Relaxed surfaces of NiPtF6 (R-3)

Miller indices refer to the conventional cell with roughly a = 4.9 Å, c = 13.7 Å. A slab's termination, or an adsorbate's site, needn't be the most stable one. Unless it was free, the lattice is the bulk crystal's, which may come from another functional.

A (01-12) slab (18 F, 3 Ni and 3 Pt atoms, net moment 6 μB), relaxed in r2SCAN:
24
Lattice="4.9152 0 0 0 5.3582 0 0 0 25.0168" pbc="T T F"
F 4.174 0.206 7.122
F 0.864 2.072 8.303
F 1.547 4.742 8.314
Pt 4.893 0.415 8.862
Ni 2.385 3.115 8.971
F 3.306 1.436 9.379
F 4.03 4.093 9.379
F 0.743 0.638 10.69
F 1.64 3.309 10.754
F 4.023 2.53 11.916
F 3.305 5.187 11.933
Ni 0 0.849 12.508
Pt 2.458 3.529 12.508
F 1.61 1.87 13.084
F 0.892 4.527 13.101
F 4.173 1.061 14.327
F 3.276 3.748 14.263
F 1.609 0.262 15.638
F 0.885 2.964 15.638
Ni 2.53 3.942 16.045
Pt 0.022 1.283 16.155
F 3.368 2.315 16.702
F 4.051 4.986 16.714
F 0.741 1.493 17.894

A (0001) slab (36 F, 6 Ni and 6 Pt atoms, net moment 12 μB), relaxed in r2SCAN:
48
Lattice="4.9152 0 0 0 8.5134 0 0 0 27.8551" pbc="T T F"
F 1.64 0.24 8.18
F 4.205 6.972 8.238
F 4.049 1.434 8.254
F 1.711 2.892 8.271
F 4.104 4.207 8.337
F 1.525 5.547 8.266
Ni 0.014 8.473 9.212
Pt 2.469 1.564 9.338
Pt 4.912 5.542 9.366
F 3.294 0.027 10.44
F 0.807 1.472 10.436
F 0.857 7.092 10.435
F 3.264 2.84 10.578
F 0.783 4.209 10.558
F 3.299 5.671 10.57
Ni 2.487 7.058 11.644
Ni 4.889 2.868 11.688
F 4.15 1.377 12.775
F 1.61 2.89 12.817
F 4.067 4.231 12.834
F 1.694 5.674 12.822
F 4.1 7.157 12.787
F 1.575 8.458 12.763
Pt 0 0 13.928
Pt 2.458 4.257 13.928
F 3.221 2.839 15.033
F 0.848 4.282 15.021
F 3.305 5.623 15.038
F 3.34 0.056 15.092
F 0.815 1.356 15.068
F 0.765 7.136 15.08
Ni 2.428 1.455 16.211
Ni 0.027 5.645 16.167
F 1.617 2.843 17.285
F 4.132 4.304 17.297
F 1.651 5.673 17.277
F 4.058 1.421 17.421
F 4.108 7.042 17.419
F 1.621 8.486 17.415
Pt 0.003 2.971 18.489
Pt 2.447 6.95 18.517
Ni 4.902 0.04 18.643
F 0.811 4.307 19.518
F 0.71 1.542 19.617
F 3.39 2.966 19.589
F 3.204 5.621 19.585
F 0.866 7.08 19.602
F 3.275 8.274 19.675

A (10-11) slab (36 F, 6 Ni and 6 Pt atoms, net moment 12 μB), relaxed in r2SCAN:
48
Lattice="4.9152 0 0 0 9.5227 0 0 0 26.4098" pbc="T T F"
F 0.756 3.79 7.583
F 3.512 8.593 7.571
F 3.736 1.947 8.037
F 1.956 6.272 8.091
F 1.028 8.58 8.347
Ni 4.654 0.368 8.54
F 3.426 4.514 8.847
Pt 4.75 3.232 9.128
Pt 2.603 7.723 9.072
F 1.137 1.645 9.439
F 4.262 6.886 9.596
F 3.329 9.424 10.01
F 0.828 4.49 10.22
F 1.734 7.038 10.685
F 3.835 2.505 10.759
Ni 2.375 1.325 11.15
Ni 0.079 6.021 11.187
F 0.862 0.121 11.556
F 3.329 5.012 11.619
F 1.627 2.799 12.229
F 4.193 7.548 12.197
F 3.333 0.578 12.754
F 0.894 5.388 12.857
Pt 2.458 4.283 13.205
Pt 0 9.045 13.205
F 4.021 3.179 13.553
F 1.582 7.989 13.656
F 0.722 1.019 14.213
F 3.289 5.768 14.181
F 1.586 3.554 14.791
F 4.053 8.446 14.854
Ni 4.836 2.545 15.223
Ni 2.54 7.242 15.26
F 3.181 1.528 15.725
F 1.08 6.062 15.651
F 4.088 4.077 16.19
F 1.586 8.666 16.4
F 0.653 1.681 16.814
F 3.778 6.922 16.971
Pt 2.312 0.844 17.338
Pt 0.165 5.335 17.282
F 1.49 4.053 17.563
Ni 0.261 8.198 17.87
F 3.887 9.51 18.063
F 2.959 2.295 18.319
F 1.179 6.62 18.372
F 4.159 4.777 18.827
F 1.403 9.496 18.839
